Relaxed crystal structures

CoWO3(SeO4) (Pmmn), relaxed in r2SCAN+U+rVV10:
{"group": "Pmmn", "origin": 2, "cell": {"a": 7.122, "b": 13.276, "c": 5.441}, "sites": [["Co", "4c", 0, 0, 0], ["W", "4f", -0.0142, 0.25, 0.2095], ["Se", "4e", 0.25, 0.0788, 0.5018], ["O", "4e", 0.25, 0.0108, 0.2452], ["O", "4e", 0.25, 0.0101, 0.7546], ["O", "8g", 0.0542, 0.1451, 0.51], ["O", "8g", -0.0462, 0.1456, 0.017], ["O", "2a", 0.25, 0.25, 0.184], ["O", "2b", 0.75, 0.25, 0.3713]]}

CoWO3(SeO4) (Pbcm), relaxed in r2SCAN+U+rVV10:
{"group": "Pbcm", "cell": {"a": 5.489, "b": 13.154, "c": 7.07}, "sites": [["Co", "4a", 0, 0, 0], ["W", "4c", 0.2201, 0.25, 0], ["Se", "4d", 0.5045, 0.0648, 0.25], ["O", "4d", 0.2513, -0.0053, 0.25], ["O", "4d", 0.7585, -0.0033, 0.25], ["O", "8e", 0.508, 0.1322, 0.053], ["O", "8e", 0.0164, 0.1487, 0.0267], ["O", "4d", 0.3134, 0.279, 0.25]]}

CoWO3(SeO4) (P-1), relaxed in r2SCAN+U+rVV10:
{"group": "P-1", "cell": {"a": 5.273, "b": 6.926, "c": 9.199, "alpha": 59.6, "beta": 87.32, "gamma": 80.24}, "sites": [["Co", "2i", 0.3409, 0.6722, 0.6578], ["W", "2i", 0.7497, 0.8885, 0.7748], ["Se", "2i", 0.173, 0.205, 0.8207], ["O", "2i", 0.8841, 0.1495, 0.8145], ["O", "2i", 0.3946, -0.0194, 0.8747], ["O", "2i", 0.8239, 0.711, 0.0385], ["O", "2i", 0.6261, 0.6585, 0.7881], ["O", "2i", 0.0681, 0.8263, 0.7264], ["O", "2i", 0.6198, 0.1155, 0.5771], ["O", "2i", 0.2296, 0.4253, 0.6416]]}

CoWO3(SeO4) (P21), relaxed in r2SCAN+U+rVV10:
{"group": "P2_1", "cell": {"a": 6.551, "b": 5.442, "c": 28.98, "beta": 85.14}, "sites": [["Co", "2a", 0.9733, 0, 0.07], ["Co", "2a", 0.4745, 0, 0.0698], ["Co", "2a", 0.932, 0.5015, 0.2095], ["Co", "2a", 0.4176, 0.5017, 0.209], ["W", "2a", 0.6381, 0.4948, 0.3132], ["W", "2a", 0.3667, 0.0072, 0.373], ["W", "2a", -0.0012, 0.4991, 0.413], ["W", "2a", 0.6837, -0.0013, 0.4796], ["Se", "2a", 0.2092, 0.5001, 0.1103], ["Se", "2a", 0.7394, 0.5002, 0.029], ["Se", "2a", 0.6868, 0.0016, 0.1687], ["Se", "2a", 0.1227, -0.0004, 0.2592], ["O", "2a", 0.2211, 0.2515, 0.0765], ["O", "2a", 0.2212, 0.7483, 0.0764], ["O", "2a", 0.9882, 0.5012, 0.141], ["O", "2a", 0.4085, 0.5013, 0.1405], ["O", "2a", 0.7266, 0.2519, 0.0629], ["O", "2a", 0.7267, 0.7486, 0.0629], ["O", "2a", 0.9625, 0.5002, -0.0008], ["O", "2a", 0.5383, 0.5003, -0.0007], ["O", "2a", 0.9105, 0.0015, 0.1389], ["O", "2a", 0.4866, 0.0007, 0.1386], ["O", "2a", 0.6738, 0.2526, 0.202], ["O", "2a", 0.6749, 0.753, 0.2024], ["O", "2a", 0.172, 0.2406, 0.2239], ["O", "2a", 0.1734, 0.7568, 0.2241], ["O", "2a", 0.2823, 0.0033, 0.3014], ["O", "2a", 0.8893, 0.9981, 0.2807], ["O", "2a", 0.4457, 0.5039, 0.2756], ["O", "2a", 0.862, 0.5022, 0.2762], ["O", "2a", 0.5333, 0.7478, 0.351], ["O", "2a", 0.5848, 0.2036, 0.3411], ["O", "2a", 0.8548, 0.5216, 0.366], ["O", "2a", 0.2075, 0.3041, 0.3844], ["O", "2a", 0.158, 0.8022, 0.393], ["O", "2a", 0.4902, 0.0285, 0.4247], ["O", "2a", 0.8251, 0.7498, 0.4496], ["O", "2a", 0.8627, 0.245, 0.4429], ["O", "2a", 0.1763, 0.5243, 0.4709], ["O", "2a", 0.5235, 0.3064, 0.4956]]}

CoWO3(SeO4) (Pmn21), relaxed in r2SCAN+U+rVV10:
{"group": "Pmn2_1", "cell": {"a": 7.124, "b": 26.616, "c": 5.349}, "sites": [["Co", "4b", 0.25, 0.0738, 0.0061], ["Co", "4b", 0.253, 0.2214, 0.5], ["W", "4b", 0.2624, 0.3491, 0.6916], ["W", "4b", 0.2402, 0.4503, 0.1923], ["Se", "2a", 0, 0.1171, 0.5061], ["Se", "2a", 0.5, 0.0308, 0.5062], ["Se", "2a", 0.5, 0.1782, 0.0051], ["Se", "2a", 0, 0.2654, 0.0055], ["O", "2a", 0, 0.0815, 0.25], ["O", "2a", 0, 0.0815, 0.7621], ["O", "4b", 0.1985, 0.1482, 0.5065], ["O", "2a", 0.5, 0.0662, 0.2498], ["O", "2a", 0.5, 0.0664, 0.7622], ["O", "4b", 0.3015, -0.0004, 0.5066], ["O", "2a", 0.5, 0.2139, 0.2612], ["O", "2a", 0.5, 0.2136, 0.7499], ["O", "4b", 0.3012, 0.1471, 0.0072], ["O", "2a", 0, 0.2309, 0.2623], ["O", "2a", 0, 0.2295, 0.752], ["O", "4b", 0.193, 0.2996, 0.011], ["O", "4b", 0.2998, 0.2933, 0.5251], ["O", "2a", 0, 0.3484, 0.6545], ["O", "2a", 0.5, 0.3514, 0.851], ["O", "4b", 0.3024, 0.3951, 0.4584], ["O", "4b", 0.1998, 0.4024, -0.0325], ["O", "2a", 0, 0.4483, 0.3434], ["O", "2a", 0.5, 0.4516, 0.1474], ["O", "4b", 0.3011, 0.4959, 0.502]]}

CoWO3(SeO4) (Cmc21), relaxed in r2SCAN+U+rVV10:
{"group": "Cmc2_1", "cell": {"a": 7.135, "b": 52.748, "c": 5.416}, "sites": [["Co", "8b", 0.2493, 0.1402, 0.4933], ["Co", "8b", 0.2507, 0.2131, 0], ["W", "8b", 0.2606, 0.0761, 0.6983], ["W", "8b", 0.247, 0.0248, 0.209], ["Se", "4a", 0, 0.1192, 0.0018], ["Se", "4a", 0.5, 0.1603, -0.0015], ["Se", "4a", 0, 0.1926, 0.5001], ["Se", "4a", 0.5, 0.2342, 0.5], ["O", "8b", 0.2032, 0.0025, 0.5265], ["O", "4a", 0, 0.0343, 0.2823], ["O", "4a", 0.5, 0.0166, 0.2648], ["O", "8b", 0.3062, 0.0529, 0.4713], ["O", "8b", 0.2715, 0.0476, 0.9718], ["O", "4a", 0, 0.0705, 0.7155], ["O", "4a", 0.5, 0.0813, 0.8325], ["O", "8b", 0.192, 0.1018, 0.0081], ["O", "8b", 0.2629, 0.1035, 0.5154], ["O", "4a", 0, 0.1369, 0.2533], ["O", "4a", 0, 0.1371, 0.7503], ["O", "4a", 0.5, 0.1427, 0.2552], ["O", "4a", 0.5, 0.1426, 0.7437], ["O", "8b", 0.3014, 0.176, 0.0002], ["O", "4a", 0, 0.2101, 0.244], ["O", "4a", 0, 0.2101, 0.7562], ["O", "8b", 0.2001, 0.1772, 0.5004], ["O", "4a", 0.5, 0.2166, 0.2444], ["O", "4a", 0.5, 0.2166, 0.7554], ["O", "8b", 0.3009, 0.2498, 0.5001]]}

CoWO3(SeO4) (P21), relaxed in r2SCAN+U+rVV10:
{"group": "P2_1", "cell": {"a": 5.382, "b": 4.959, "c": 10.197, "beta": 90.2}, "sites": [["Co", "2a", 0.2511, 0.98, 0.0109], ["W", "2a", 0.249, 0.1713, 0.4607], ["Se", "2a", 0.2494, 0.4081, 0.8263], ["O", "2a", 0.2519, 0.7333, 0.8439], ["O", "2a", 0.0217, 0.2617, 0.9172], ["O", "2a", 0.4809, 0.2577, 0.9138], ["O", "2a", 0.2409, 0.2963, 0.6811], ["O", "2a", 0.2537, 0.0759, 0.2983], ["O", "2a", -0.0232, 0.4001, 0.4636], ["O", "2a", 0.491, 0.4353, 0.4638]]}

CoWO3(SeO4) (P-1), relaxed in r2SCAN+U+rVV10:
{"group": "P-1", "cell": {"a": 5.441, "b": 7.026, "c": 9.003, "alpha": 56.43, "beta": 87.21, "gamma": 83.72}, "sites": [["W", "2i", 0.3075, 0.6548, 0.6834], ["Co", "2i", 0.7334, 0.8878, 0.7932], ["Se", "2i", 0.1842, 0.1882, 0.8086], ["O", "2i", 0.8985, 0.1452, 0.8042], ["O", "2i", 0.3811, 0.9688, 0.8677], ["O", "2i", 0.7855, 0.6879, 0.0776], ["O", "2i", 0.5728, 0.6386, 0.7942], ["O", "2i", 0.0569, 0.7817, 0.7377], ["O", "2i", 0.6421, 0.138, 0.5413], ["O", "2i", 0.2565, 0.4301, 0.6128]]}

CoWO3(SeO4) (Pmn21), relaxed in r2SCAN+U+rVV10:
{"group": "Pmn2_1", "cell": {"a": 7.113, "b": 13.363, "c": 5.383}, "sites": [["Co", "4b", 0.2532, 0.1469, 0.5], ["W", "4b", 0.2625, 0.4004, 0.6946], ["Se", "2a", 0.5, 0.0606, 0.0055], ["Se", "2a", 0, 0.2337, 0.0062], ["O", "2a", 0.5, 0.1315, 0.2607], ["O", "2a", 0.5, 0.131, 0.7514], ["O", "4b", 0.3009, -0.0014, 0.0079], ["O", "2a", 0, 0.1652, 0.2623], ["O", "2a", 0, 0.1625, 0.7534], ["O", "4b", 0.1934, 0.3016, 0.0118], ["O", "4b", 0.3006, 0.2898, 0.5265], ["O", "2a", 0, 0.3976, 0.6565], ["O", "2a", 0.5, 0.4047, 0.8544], ["O", "4b", 0.3026, 0.4932, 0.4659]]}

CoWO3(SeO4) (P21/c), relaxed in r2SCAN+U+rVV10:
{"group": "P2_1/c", "cell": {"a": 18.379, "b": 7.629, "c": 7.13, "beta": 90.22}, "sites": [["Co", "4e", 0.0766, 0.2498, 0.5011], ["Co", "4e", 0.2154, 0.7499, 0.0022], ["W", "4e", 0.3836, 0.706, 0.7558], ["W", "4e", 0.4051, 0.2107, 0.7489], ["Se", "4e", 0.0722, 0.6126, 0.7507], ["Se", "4e", 0.224, 0.1129, 0.7517], ["O", "4e", 0.0043, 0.2282, 0.7503], ["O", "4e", 0.0754, 0.506, 0.5509], ["O", "4e", 0.0751, 0.5062, 0.9507], ["O", "4e", 0.1447, 0.2192, 0.752], ["O", "4e", 0.1458, 0.7399, 0.7515], ["O", "4e", 0.2286, 0.4957, 0.0529], ["O", "4e", 0.2299, 0.4964, 0.4499], ["O", "4e", 0.287, 0.7161, 0.7525], ["O", "4e", 0.2893, 0.2396, 0.2509], ["O", "4e", 0.3908, 0.514, 0.1986], ["O", "4e", 0.3931, 0.1939, 0.0061], ["O", "4e", 0.3951, 0.6967, 0.4974], ["O", "4e", 0.397, 0.0172, 0.3096], ["O", "4e", 0.499, 0.7271, 0.7514]]}
